Relaxed surfaces of MnPtSn (F-43m)

Miller indices refer to the conventional cell with roughly a = 6.2 Å. A slab's termination, or an adsorbate's site, needn't be the most stable one. Unless it was free, the lattice is the bulk crystal's, which may come from another functional.

A (111) slab (4 Mn, 4 Pt and 4 Sn atoms, net moment 16.1 μB), relaxed in r2SCAN with the first 6 atoms held:
12
Lattice="4.3884 0 0 -2.1942 3.8005 0 0 0 26.821" pbc="T T F"
Sn 2.194 1.267 10.723
Pt 0 0 11.619
Mn 0 2.534 12.515
Sn 0 0 14.306
Pt 0 2.534 15.202
Mn 2.194 1.267 16.098
Sn 0 2.534 7.267
Pt 2.194 1.267 8.051
Mn 0 0 8.937
Sn 0 2.534 17.917
Pt 2.194 1.267 18.727
Mn 0 0 19.423

A (110) slab (5 Mn, 5 Pt and 5 Sn atoms, net moment 20.9 μB), relaxed in r2SCAN:
15
Lattice="4.3884 0 0 0 6.2062 0 0 0 23.0569" pbc="T T F"
Sn 0 3.097 7.072
Mn 0 0.106 7.285
Pt 2.194 1.609 7.26
Pt 0 4.615 9.297
Mn 2.194 3.088 9.385
Sn 2.194 6.165 9.364
Pt 2.194 1.507 11.528
Sn 0 3.074 11.528
Mn 0 6.156 11.528
Mn 2.194 3.088 13.672
Sn 2.194 6.165 13.693
Pt 0 4.615 13.76
Mn 0 0.106 15.772
Pt 2.194 1.609 15.796
Sn 0 3.097 15.985

A (331) slab (8 Mn, 8 Pt and 8 Sn atoms, net moment 33.3 μB), relaxed in r2SCAN with the first 10 atoms held:
24
Lattice="4.3884 0 0 2.1942 9.5644 0 0 0 24.9585" pbc="T T F"
Pt 2.194 8.558 10.344
Mn 4.388 7.047 10.699
Sn 4.388 4.027 11.411
Pt 2.194 2.517 11.767
Mn 4.388 1.007 12.123
Sn 2.194 7.551 12.835
Pt 4.388 6.041 13.191
Mn 2.194 4.531 13.547
Sn 2.194 1.51 14.259
Pt 0 0 14.615
Sn 4.389 3.038 7.157
Pt 2.194 1.605 7.614
Mn 4.389 0.151 7.977
Sn 2.195 6.521 8.605
Pt 4.389 5.049 8.915
Mn 2.195 3.562 9.304
Sn 2.194 0.495 10.028
Mn 4.388 8.08 14.904
Sn 4.389 5.068 15.717
Pt 2.195 3.582 15.983
Mn 4.389 2.096 16.235
Sn 2.194 8.738 17.197
Pt 4.389 7.228 17.327
Mn 2.195 5.783 17.511

A (311) slab (6 Mn, 6 Pt and 6 Sn atoms, net moment 24.4 μB), relaxed in r2SCAN with the first 8 atoms held:
18
Lattice="4.3884 0 0 -2.1942 7.2774 0 0 0 25.0396" pbc="T T F"
Mn 0 3.969 10.415
Pt 0 1.323 10.882
Sn 2.194 5.954 11.35
Mn 2.194 0.662 12.286
Pt 0 5.293 12.754
Sn 0 2.646 13.222
Mn 2.194 4.631 14.157
Pt 2.194 1.985 14.625
Pt 2.194 0.625 7.321
Sn 0 5.325 7.67
Mn -0.001 0.041 8.559
Pt 2.194 4.667 8.988
Sn 2.194 2.056 9.505
Sn 0.001 6.653 15.165
Mn 0 3.934 15.889
Mn 0 1.139 16.099
Pt 2.194 5.634 16.397
Sn 2.193 2.971 17.282
